Relaxed structures from a DFT study of these cases:
- bis(cyclopentadienyl)cobalt adsorbed on amorphous SiO2 with 4.1 OH per nm²
- the reaction O-H* + CoCp2 → O-Co(C5H5)* + CpH (CoCp2 = bis(cyclopentadienyl)cobalt) on amorphous SiO2 with 4.1 OH per nm²

They can include metastable forms and reference structures, such as a clean host or a free molecule. Learned potentials proposed many of the starting structures, and made any amorphous part.

A slab (C5CoH16O60Si29, net moment 3 μB), relaxed in r2SCAN+rVV10 with the first 34 atoms held:
111
Lattice="12.0481 0 0 -0.1842 12.0409 0 0 0 30" pbc="T T F"
H 6.495 8.504 6
H 1.397 2.37 6.221
H 5.891 4.253 6.189
H 11.44 11.547 6.236
O 0.269 11.59 6.618
O 0.771 2.226 6.933
O 8.161 3.645 7.092
H 10.634 4.226 7.212
Si 6.606 3.958 7.436
Si 6.571 8.685 7.449
Si 0.771 0.764 7.654
O 7.192 10.182 7.744
H 2.94 4.14 7.884
Si 9.444 3.98 8.027
O 5.941 2.668 8.148
O 7.549 7.546 8.092
O 5.076 8.57 8.086
O 2.237 0.405 8.21
O 6.488 5.182 8.481
O 9.145 0.083 8.704
O 11.695 0.874 8.784
O 9.067 5.368 8.81
O 3.884 10.753 8.875
O 9.703 2.679 8.951
Si 7.654 6.183 8.968
Si 7.948 10.878 9
Si 3.326 0.06 9.346
Si 10.2 1.178 9.301
Si 4.285 9.267 9.312
O 8.806 9.659 9.647
O 2.968 8.441 9.835
O 6.863 11.426 10.101
O 5.329 9.28 10.562
O 2.308 11.819 10.685
Si 3.02 4.297 9.33
O 3.021 5.892 9.462
O 4.469 1.164 9.659
Si 5.363 2.512 9.664
O 4.389 3.747 9.993
O 1.814 3.588 10.149
O 7.316 6.421 10.533
Si 2.846 7.021 10.574
O 6.535 2.603 10.791
O 10.349 1.097 10.902
Si 9.193 9.47 11.218
O 1.401 6.786 11.27
O 11.733 3.281 11.531
O 10.667 10.012 11.524
O 4.131 7.03 11.583
O 9.04 3.184 11.75
Si 1.299 3.32 11.664
O 8.999 7.956 11.712
Si 7.105 11.49 11.703
Si 10.454 2.376 11.903
Si 4.963 8.402 11.913
Si 7.616 2.431 11.987
Si 7.658 7.073 11.967
Si 2.002 0.285 12.139
O 7.969 0.855 12.06
O 8.163 10.349 12.105
O 1.954 1.922 12.217
O 0.322 11.802 12.379
O 6.405 7.983 12.498
O 1.696 4.583 12.631
Si 1.171 6.132 12.748
O 5.854 11.323 12.713
Si 11.401 10.606 12.837
O 3.979 9.264 12.855
O 7.942 6.019 13.15
O 2.761 11.631 13.267
O 10.713 1.863 13.4
O 11.717 6.154 13.353
O 0.204 9.358 13.406
O 7.109 2.783 13.481
H 4.759 4.864 13.695
O 1.961 7.206 13.694
O 10.326 11.278 13.881
Si 3.368 10.282 13.957
H 3.543 2.559 14.349
Si 1.158 8.466 14.377
H 8.008 10.366 14.437
Si 5.958 11.278 14.362
Si 10.304 0.749 14.494
C 4.325 4.626 14.656
Si 8.289 6.37 14.719
O 9.714 7.161 14.736
O 7.14 10.271 14.849
O 6.249 0.738 14.914
O 8.78 1.115 14.91
Si 7.358 1.915 14.859
Si 11.214 6.576 14.872
O 2.287 9.503 14.885
O 4.573 10.699 14.936
C 3.696 3.404 15.004
H 7.067 8.219 15.175
O 7.134 7.278 15.391
O 0.16 7.754 15.433
O 8.558 5.032 15.571
O 11.29 0.806 15.773
H 7.944 4.28 15.757
C 4.363 5.452 15.806
O 11.276 5.308 15.869
H 4.825 6.426 15.865
H 10.39 4.933 16.009
O 7.13 2.919 16.086
H 11.302 1.61 16.296
Co 5.431 3.612 16.337
C 3.325 3.473 16.375
H 2.806 2.706 16.93
C 3.742 4.747 16.876
H 3.584 5.123 17.876

A slab (C10CoH22O60Si29, net moment 1 μB), relaxed in r2SCAN+rVV10 with the first 34 atoms held:
122
Lattice="12.0481 0 0 -0.1842 12.0409 0 0 0 30" pbc="T T F"
H 6.495 8.504 6
H 1.397 2.37 6.221
H 5.891 4.253 6.189
H 11.44 11.547 6.235
O 0.269 11.591 6.618
O 0.771 2.226 6.933
O 8.161 3.645 7.092
H 10.633 4.226 7.212
Si 6.606 3.958 7.436
Si 6.571 8.685 7.449
Si 0.771 0.764 7.654
O 7.192 10.182 7.744
H 2.94 4.14 7.884
Si 9.444 3.98 8.027
O 5.941 2.668 8.148
O 7.549 7.546 8.092
O 5.076 8.57 8.086
O 2.237 0.405 8.21
O 6.488 5.182 8.481
O 9.145 0.083 8.704
O 11.695 0.874 8.784
O 9.067 5.368 8.81
O 3.884 10.753 8.875
O 9.703 2.679 8.951
Si 7.654 6.183 8.968
Si 7.948 10.878 9.001
Si 3.326 0.06 9.346
Si 10.2 1.178 9.301
Si 4.285 9.267 9.312
O 8.806 9.659 9.647
O 2.968 8.441 9.835
O 6.863 11.426 10.101
O 5.329 9.28 10.562
O 2.308 11.819 10.685
Si 3.016 4.295 9.329
O 3.005 5.889 9.467
O 4.47 1.164 9.66
Si 5.361 2.515 9.665
O 4.39 3.751 9.988
O 1.813 3.569 10.137
O 7.313 6.422 10.532
Si 2.84 7.022 10.577
O 6.531 2.605 10.801
O 10.341 1.095 10.903
Si 9.194 9.466 11.217
O 1.395 6.798 11.276
O 11.732 3.28 11.527
O 10.67 10.005 11.514
O 4.128 7.031 11.579
Si 1.302 3.317 11.657
O 8.994 7.954 11.714
Si 7.104 11.485 11.702
O 9.039 3.18 11.763
Si 10.458 2.374 11.903
Si 4.958 8.399 11.912
Si 7.613 2.43 11.993
Si 7.651 7.073 11.966
Si 2.004 0.286 12.139
O 7.958 0.853 12.071
O 8.169 10.352 12.106
O 1.945 1.918 12.216
O 0.326 11.793 12.373
O 6.404 7.989 12.497
O 1.701 4.587 12.606
O 5.853 11.309 12.713
Si 1.175 6.128 12.75
Si 11.411 10.593 12.825
O 3.976 9.264 12.856
O 7.935 6.017 13.146
O 2.761 11.629 13.269
O 10.726 1.854 13.398
O 11.721 6.14 13.361
O 0.204 9.343 13.396
O 7.123 2.769 13.505
O 1.961 7.209 13.691
O 10.342 11.264 13.877
Si 3.359 10.277 13.958
Si 1.155 8.459 14.376
H 7.983 10.294 14.39
Si 5.954 11.246 14.359
Si 10.335 0.731 14.487
H 4.188 2.298 14.453
H 5.582 4.599 14.728
Si 8.277 6.369 14.714
O 9.703 7.158 14.729
Si 7.386 1.857 14.84
O 7.132 10.236 14.842
O 6.266 0.706 14.922
O 8.81 1.09 14.911
C 3.839 3.214 14.908
Si 11.204 6.573 14.87
O 2.277 9.503 14.888
O 4.565 10.692 14.94
C 4.573 4.412 15.061
H 6.999 8.177 15.182
H 1.72 2.695 15.435
C 2.512 3.43 15.426
O 7.112 7.242 15.404
O 0.153 7.748 15.433
O 8.554 5.02 15.554
O 11.32 0.795 15.766
H 7.922 4.308 15.782
C 3.736 5.33 15.765
C 2.434 4.751 15.908
O 11.243 5.315 15.884
H 10.352 4.949 16.016
O 7.234 2.831 16.131
H 4.025 6.325 16.07
H 11.284 1.57 16.33
H 6.317 3.026 16.415
H 1.585 5.198 16.399
Co 3.909 3.653 16.95
H 5.447 1.365 17.746
C 4.872 2.201 18.115
H 2.796 1.357 18.158
C 3.452 2.192 18.352
H 6.388 3.81 18.449
C 5.362 3.475 18.478
C 3.08 3.438 18.904
C 4.238 4.263 18.894
H 2.081 3.751 19.161
H 4.281 5.297 19.2
